Relaxed surfaces of NdCu2Zn9 (I41/amd)

Miller indices refer to the conventional cell with roughly a = 10.4 Å, c = 6.7 Å. A slab's termination, or an adsorbate's site, needn't be the most stable one. Unless it was free, the lattice is the bulk crystal's, which may come from another functional.

A (210) slab (16 Cu, 8 Nd and 72 Zn atoms), relaxed in RPBE:
96
Lattice="6.8232 0 0 0 23.8641 0 0 0 25.0657" pbc="T T F"
Cu 6.729 2.651 8.074
Zn 2.821 9.736 8.35
Zn 0.609 21.62 8.352
Zn 4.689 1.275 8.642
Zn 2.205 7.162 8.717
Zn 5.591 13.218 8.739
Zn 1.242 19.083 8.69
Zn 0.281 9.086 8.849
Zn 0.37 0.247 8.92
Zn 4.704 7.994 8.909
Zn 3.111 12.237 8.932
Zn 5.543 19.912 8.906
Zn 3.142 21.036 8.885
Zn 2.224 2.246 8.977
Zn 1.018 4.691 9.012
Zn 1.243 14.22 9.025
Cu 5.067 10.611 9.134
Zn 2.374 16.628 9.096
Nd 4.289 4.692 9.185
Nd 6.002 16.676 9.238
Cu 5.214 22.53 9.162
Zn 0.6 11.571 9.545
Zn 2.909 23.512 9.705
Cu 6.747 6.859 9.928
Cu 3.503 18.788 9.937
Zn 3.788 14.571 10.077
Zn 6.32 2.604 10.489
Zn 2.138 6.088 11.111
Zn 3.795 2.136 11.207
Zn 4.608 12.07 11.225
Zn 6.359 14.117 11.193
Zn 1.257 18.089 11.155
Zn 5.588 0.119 11.264
Zn 1.308 0.934 11.437
Zn 4.634 6.997 11.419
Zn 5.872 9.562 11.356
Zn 2.111 12.903 11.406
Zn 4.329 21.534 11.392
Cu 1.68 3.521 11.472
Nd 2.511 9.54 11.461
Cu 1.711 15.459 11.462
Zn 3.883 16.803 11.513
Zn 5.59 18.956 11.456
Nd 0.856 21.493 11.533
Zn 6.365 4.94 11.568
Cu 0.001 11.911 12.43
Zn 3.801 4.497 12.515
Zn 6.439 16.429 12.525
Zn 3.027 19.367 12.54
Cu 3.412 0.021 12.635
Zn 0.389 7.435 12.55
Zn 2.953 6.992 13.497
Nd 4.268 14.304 13.533
Nd 5.922 2.392 13.604
Zn 1.222 4.935 13.646
Cu 5.092 8.411 13.593
Zn 4.719 10.998 13.629
Zn 2.178 16.84 13.61
Zn 0.472 18.994 13.553
Cu 5.123 20.338 13.604
Zn 2.461 2.37 13.71
Zn 0.918 14.262 13.673
Zn 5.523 22.893 13.659
Zn 2.176 11.813 13.802
Zn 1.197 23.726 13.841
Zn 0.384 9.796 13.859
Zn 4.668 17.707 13.911
Zn 2.947 21.679 13.873
Zn 5.55 5.844 13.955
Zn 2.908 9.328 14.577
Zn 0.376 21.226 14.989
Cu 3.335 5.073 15.138
Cu 0.091 17.009 15.128
Zn 6.321 12.284 15.361
Zn 4.011 0.361 15.521
Nd 2.59 19.12 15.827
Cu 1.655 1.321 15.932
Nd 0.878 7.241 15.881
Cu 1.802 13.267 15.903
Zn 5.786 19.168 15.97
Zn 4.655 21.577 16.041
Zn 4.43 7.241 16.054
Zn 5.635 9.686 16.089
Zn 3.782 11.685 16.145
Zn 6.523 23.559 16.134
Zn 3.692 2.846 16.217
Zn 1.292 3.938 16.156
Zn 6.553 14.76 16.181
Zn 2.131 15.884 16.159
Zn 5.617 4.77 16.349
Zn 2.179 22.578 16.327
Zn 1.277 10.658 16.424
Zn 4.654 16.714 16.375
Zn 6.233 2.196 16.715
Zn 4.021 14.176 16.714
Cu 3.317 9.281 16.991

A (210) slab with H added as an adsorbate (16 Cu, 1 H, 8 Nd and 72 Zn atoms), relaxed in RPBE with the first 49 atoms held:
97
Lattice="6.8232 0 0 0 23.8641 0 0 0 25.0657" pbc="T T F"
Cu 6.729 2.651 6.824
Zn 2.821 9.736 7.1
Zn 0.609 21.62 7.102
Zn 4.689 1.275 7.392
Zn 1.242 19.083 7.44
Zn 2.205 7.162 7.467
Zn 5.591 13.218 7.489
Zn 0.281 9.086 7.599
Zn 3.142 21.036 7.635
Zn 0.37 0.247 7.67
Zn 2.224 2.246 7.727
Zn 4.704 7.994 7.659
Zn 3.111 12.237 7.682
Zn 5.543 19.912 7.656
Zn 1.018 4.691 7.762
Zn 1.243 14.22 7.775
Zn 2.374 16.628 7.846
Nd 4.289 4.692 7.935
Cu 5.067 10.611 7.884
Cu 5.214 22.53 7.912
Nd 6.002 16.676 7.988
Zn 0.6 11.571 8.295
Zn 2.909 23.512 8.455
Cu 6.747 6.859 8.678
Cu 3.503 18.788 8.687
Zn 3.788 14.571 8.827
Zn 6.32 2.604 9.239
Zn 2.138 6.088 9.861
Zn 6.359 14.117 9.943
Zn 1.257 18.089 9.905
Zn 5.588 0.119 10.014
Zn 3.795 2.136 9.957
Zn 4.608 12.07 9.975
Zn 5.872 9.562 10.106
Zn 4.329 21.534 10.142
Zn 1.308 0.934 10.187
Cu 1.68 3.521 10.222
Zn 4.634 6.997 10.169
Nd 2.511 9.54 10.211
Zn 2.111 12.903 10.156
Cu 1.711 15.459 10.212
Zn 5.59 18.956 10.206
Zn 6.365 4.94 10.318
Zn 3.883 16.803 10.263
Nd 0.856 21.493 10.283
Cu 0.001 11.911 11.18
Zn 3.801 4.497 11.265
Zn 6.439 16.429 11.275
Cu 3.412 0.021 11.385
Zn 0.392 7.433 11.331
Zn 3.026 19.362 11.293
Zn 2.947 6.996 12.28
Nd 4.26 14.287 12.294
Zn 0.474 18.989 12.304
Nd 5.927 2.387 12.358
Zn 1.221 4.942 12.409
Cu 5.081 8.387 12.38
Zn 4.731 10.998 12.353
Zn 0.916 14.253 12.427
Zn 2.179 16.838 12.356
Cu 5.121 20.329 12.358
Zn 5.528 22.886 12.406
Zn 2.465 2.373 12.469
Zn 2.172 11.805 12.532
Zn 0.378 9.788 12.619
Zn 2.947 21.675 12.627
Zn 1.199 23.719 12.589
Zn 5.553 5.831 12.706
Zn 4.669 17.699 12.658
Zn 2.914 9.367 13.298
Zn 0.376 21.217 13.747
Cu 3.368 5.018 13.85
Cu 0.097 16.993 13.875
Zn 6.281 12.251 14.153
Zn 4.019 0.337 14.258
Cu 1.789 13.232 14.645
Nd 2.592 19.114 14.579
Cu 1.669 1.289 14.686
Nd 0.945 7.249 14.718
Zn 5.788 19.149 14.716
Zn 5.601 9.638 14.806
Zn 4.661 21.567 14.789
Zn 1.323 3.894 14.896
Zn 4.499 7.154 14.905
Zn 3.736 11.576 14.93
Zn 6.556 14.74 14.925
Zn 2.142 15.846 14.889
Zn 6.527 23.537 14.891
Zn 3.713 2.813 14.984
Zn 5.658 4.727 15.093
Zn 1.246 10.643 15.147
Zn 4.653 16.671 15.108
Zn 2.188 22.554 15.079
Zn 4.024 14.095 15.45
Zn 6.254 2.17 15.474
Cu 3.266 9.181 15.752
H 2.916 7.632 16.125

A (210) slab with H added as an adsorbate (16 Cu, 1 H, 8 Nd and 72 Zn atoms), relaxed in RPBE with the first 49 atoms held:
97
Lattice="6.8232 0 0 0 23.8641 0 0 0 25.0657" pbc="T T F"
Cu 6.729 2.651 6.824
Zn 2.821 9.736 7.1
Zn 0.609 21.62 7.102
Zn 4.689 1.275 7.392
Zn 1.242 19.083 7.44
Zn 2.205 7.162 7.467
Zn 5.591 13.218 7.489
Zn 0.281 9.086 7.599
Zn 3.142 21.036 7.635
Zn 0.37 0.247 7.67
Zn 2.224 2.246 7.727
Zn 4.704 7.994 7.659
Zn 3.111 12.237 7.682
Zn 5.543 19.912 7.656
Zn 1.018 4.691 7.762
Zn 1.243 14.22 7.775
Zn 2.374 16.628 7.846
Nd 4.289 4.692 7.935
Cu 5.067 10.611 7.884
Cu 5.214 22.53 7.912
Nd 6.002 16.676 7.988
Zn 0.6 11.571 8.295
Zn 2.909 23.512 8.455
Cu 6.747 6.859 8.678
Cu 3.503 18.788 8.687
Zn 3.788 14.571 8.827
Zn 6.32 2.604 9.239
Zn 2.138 6.088 9.861
Zn 6.359 14.117 9.943
Zn 1.257 18.089 9.905
Zn 5.588 0.119 10.014
Zn 3.795 2.136 9.957
Zn 4.608 12.07 9.975
Zn 5.872 9.562 10.106
Zn 4.329 21.534 10.142
Zn 1.308 0.934 10.187
Cu 1.68 3.521 10.222
Zn 4.634 6.997 10.169
Nd 2.511 9.54 10.211
Zn 2.111 12.903 10.156
Cu 1.711 15.459 10.212
Zn 5.59 18.956 10.206
Zn 6.365 4.94 10.318
Zn 3.883 16.803 10.263
Nd 0.856 21.493 10.283
Cu 0.001 11.911 11.18
Zn 3.801 4.497 11.265
Zn 6.439 16.429 11.275
Cu 3.412 0.021 11.385
Zn 0.392 7.437 11.303
Zn 3.023 19.367 11.296
Zn 2.953 6.993 12.253
Cu 5.094 8.411 12.338
Nd 4.252 14.336 12.314
Zn 0.485 18.988 12.295
Nd 5.923 2.387 12.353
Zn 1.22 4.93 12.397
Zn 4.716 11.012 12.379
Zn 0.869 14.247 12.432
Zn 2.187 16.828 12.358
Cu 5.123 20.33 12.352
Zn 5.526 22.889 12.408
Zn 2.459 2.367 12.466
Zn 0.379 9.806 12.63
Zn 2.167 11.828 12.563
Zn 2.949 21.68 12.626
Zn 1.194 23.721 12.588
Zn 5.552 5.842 12.7
Zn 4.666 17.705 12.656
Zn 2.909 9.333 13.328
Zn 0.394 21.221 13.728
Cu 3.337 5.045 13.872
Cu 0.102 16.979 13.852
Zn 6.291 12.28 14.162
Zn 4.018 0.342 14.265
Nd 0.881 7.225 14.636
Nd 2.612 19.087 14.591
Cu 1.66 1.296 14.683
Cu 1.8 13.236 14.699
Zn 5.832 19.166 14.679
Zn 4.423 7.21 14.797
Zn 5.617 9.652 14.84
Zn 2.139 15.785 14.826
Zn 4.669 21.563 14.783
Zn 1.299 3.907 14.908
Zn 3.76 11.597 14.895
Zn 6.53 23.527 14.893
Zn 3.697 2.822 14.966
Zn 6.572 14.738 15.021
Zn 5.621 4.742 15.083
Zn 4.736 16.656 15.07
Zn 2.192 22.555 15.076
Zn 1.248 10.623 15.193
Zn 4.081 14.042 15.434
Zn 6.237 2.165 15.466
Cu 3.287 9.222 15.746
H 3.147 17.069 15.812

A (210) slab with CO added as an adsorbate (1 C, 16 Cu, 8 Nd, 1 O and 72 Zn atoms), relaxed in RPBE with the first 49 atoms held:
98
Lattice="6.8232 0 0 0 23.8641 0 0 0 25.0657" pbc="T T F"
Cu 6.729 2.651 6.824
Zn 2.821 9.736 7.1
Zn 0.609 21.62 7.102
Zn 4.689 1.275 7.392
Zn 1.242 19.083 7.44
Zn 2.205 7.162 7.467
Zn 5.591 13.218 7.489
Zn 0.281 9.086 7.599
Zn 3.142 21.036 7.635
Zn 0.37 0.247 7.67
Zn 2.224 2.246 7.727
Zn 4.704 7.994 7.659
Zn 3.111 12.237 7.682
Zn 5.543 19.912 7.656
Zn 1.018 4.691 7.762
Zn 1.243 14.22 7.775
Zn 2.374 16.628 7.846
Nd 4.289 4.692 7.935
Cu 5.067 10.611 7.884
Cu 5.214 22.53 7.912
Nd 6.002 16.676 7.988
Zn 0.6 11.571 8.295
Zn 2.909 23.512 8.455
Cu 6.747 6.859 8.678
Cu 3.503 18.788 8.687
Zn 3.788 14.571 8.827
Zn 6.32 2.604 9.239
Zn 2.138 6.088 9.861
Zn 6.359 14.117 9.943
Zn 1.257 18.089 9.905
Zn 5.588 0.119 10.014
Zn 3.795 2.136 9.957
Zn 4.608 12.07 9.975
Zn 5.872 9.562 10.106
Zn 4.329 21.534 10.142
Zn 1.308 0.934 10.187
Cu 1.68 3.521 10.222
Zn 4.634 6.997 10.169
Nd 2.511 9.54 10.211
Zn 2.111 12.903 10.156
Cu 1.711 15.459 10.212
Zn 5.59 18.956 10.206
Zn 6.365 4.94 10.318
Zn 3.883 16.803 10.263
Nd 0.856 21.493 10.283
Cu 0.001 11.911 11.18
Zn 3.801 4.497 11.265
Zn 6.439 16.429 11.275
Cu 3.412 0.021 11.385
Zn 0.392 7.429 11.295
Zn 3.023 19.366 11.293
Zn 2.939 7.022 12.242
Cu 5.099 8.412 12.315
Zn 4.716 10.991 12.349
Nd 4.257 14.289 12.287
Zn 0.471 18.996 12.302
Nd 5.924 2.391 12.353
Zn 1.22 4.94 12.393
Zn 0.907 14.257 12.419
Zn 2.178 16.839 12.36
Cu 5.114 20.335 12.357
Zn 5.52 22.892 12.406
Zn 2.457 2.371 12.462
Zn 2.176 11.798 12.54
Zn 0.402 9.785 12.614
Zn 2.939 21.683 12.63
Zn 1.191 23.725 12.586
Zn 5.542 5.846 12.703
Zn 4.664 17.701 12.659
Zn 2.956 9.33 13.455
Zn 0.369 21.229 13.744
Cu 3.322 5.081 13.88
Cu 0.092 17.004 13.874
Zn 6.314 12.284 14.086
Zn 3.997 0.365 14.248
Nd 0.866 7.251 14.628
Cu 1.801 13.262 14.64
Nd 2.589 19.128 14.575
Cu 1.639 1.325 14.677
Zn 5.786 19.169 14.712
Zn 4.383 7.278 14.752
Zn 5.59 9.701 14.796
Zn 4.653 21.588 14.788
Zn 1.279 3.943 14.906
Zn 3.773 11.665 14.866
Zn 6.556 14.754 14.94
Zn 2.132 15.876 14.907
Zn 6.511 23.558 14.878
Zn 3.677 2.848 14.968
Zn 5.595 4.781 15.098
Zn 1.261 10.647 15.128
Zn 4.656 16.707 15.127
Zn 2.173 22.581 15.078
Zn 6.219 2.201 15.465
Zn 4.022 14.161 15.457
Cu 3.309 9.312 15.922
C 3.157 9.08 17.741
O 3.05 8.906 18.879

A (210) slab with CO added as an adsorbate (1 C, 16 Cu, 8 Nd, 1 O and 72 Zn atoms), relaxed in RPBE with the first 49 atoms held:
98
Lattice="6.8232 0 0 0 23.8641 0 0 0 25.0657" pbc="T T F"
Cu 6.729 2.651 6.824
Zn 2.821 9.736 7.1
Zn 0.609 21.62 7.102
Zn 4.689 1.275 7.392
Zn 1.242 19.083 7.44
Zn 2.205 7.162 7.467
Zn 5.591 13.218 7.489
Zn 0.281 9.086 7.599
Zn 3.142 21.036 7.635
Zn 0.37 0.247 7.67
Zn 2.224 2.246 7.727
Zn 4.704 7.994 7.659
Zn 3.111 12.237 7.682
Zn 5.543 19.912 7.656
Zn 1.018 4.691 7.762
Zn 1.243 14.22 7.775
Zn 2.374 16.628 7.846
Nd 4.289 4.692 7.935
Cu 5.067 10.611 7.884
Cu 5.214 22.53 7.912
Nd 6.002 16.676 7.988
Zn 0.6 11.571 8.295
Zn 2.909 23.512 8.455
Cu 6.747 6.859 8.678
Cu 3.503 18.788 8.687
Zn 3.788 14.571 8.827
Zn 6.32 2.604 9.239
Zn 2.138 6.088 9.861
Zn 6.359 14.117 9.943
Zn 1.257 18.089 9.905
Zn 5.588 0.119 10.014
Zn 3.795 2.136 9.957
Zn 4.608 12.07 9.975
Zn 5.872 9.562 10.106
Zn 4.329 21.534 10.142
Zn 1.308 0.934 10.187
Cu 1.68 3.521 10.222
Zn 4.634 6.997 10.169
Nd 2.511 9.54 10.211
Zn 2.111 12.903 10.156
Cu 1.711 15.459 10.212
Zn 5.59 18.956 10.206
Zn 6.365 4.94 10.318
Zn 3.883 16.803 10.263
Nd 0.856 21.493 10.283
Cu 0.001 11.911 11.18
Zn 3.801 4.497 11.265
Zn 6.439 16.429 11.275
Cu 3.412 0.021 11.385
Zn 0.397 7.43 11.31
Zn 3.025 19.364 11.292
Zn 2.932 7.01 12.253
Cu 5.095 8.415 12.304
Nd 4.258 14.284 12.294
Zn 0.471 18.996 12.301
Nd 5.924 2.388 12.353
Zn 1.219 4.945 12.402
Zn 4.718 10.994 12.353
Zn 0.911 14.258 12.418
Zn 2.179 16.839 12.359
Cu 5.114 20.333 12.358
Zn 5.522 22.888 12.404
Zn 2.456 2.373 12.462
Zn 2.18 11.801 12.536
Zn 0.393 9.78 12.635
Zn 2.939 21.679 12.628
Zn 1.192 23.722 12.585
Zn 5.555 5.845 12.703
Zn 4.667 17.7 12.662
Zn 2.939 9.332 13.393
Zn 0.371 21.226 13.744
Cu 3.332 5.067 13.874
Cu 0.095 17.007 13.874
Zn 6.308 12.295 14.076
Zn 3.998 0.358 14.24
Cu 1.809 13.267 14.637
Nd 2.59 19.125 14.576
Cu 1.643 1.313 14.676
Nd 0.896 7.24 14.733
Zn 4.43 7.27 14.716
Zn 5.788 19.167 14.716
Zn 5.59 9.708 14.817
Zn 4.654 21.584 14.788
Zn 1.288 3.922 14.902
Zn 3.774 11.648 14.91
Zn 6.562 14.761 14.939
Zn 2.137 15.879 14.91
Zn 6.512 23.55 14.878
Zn 3.683 2.837 14.968
Zn 5.604 4.759 15.085
Zn 1.273 10.69 15.104
Zn 4.659 16.709 15.133
Zn 2.176 22.574 15.081
Zn 6.224 2.188 15.467
Zn 4.029 14.158 15.457
Cu 3.307 9.277 15.854
C 2.385 8.323 17.128
O 1.598 7.522 17.498
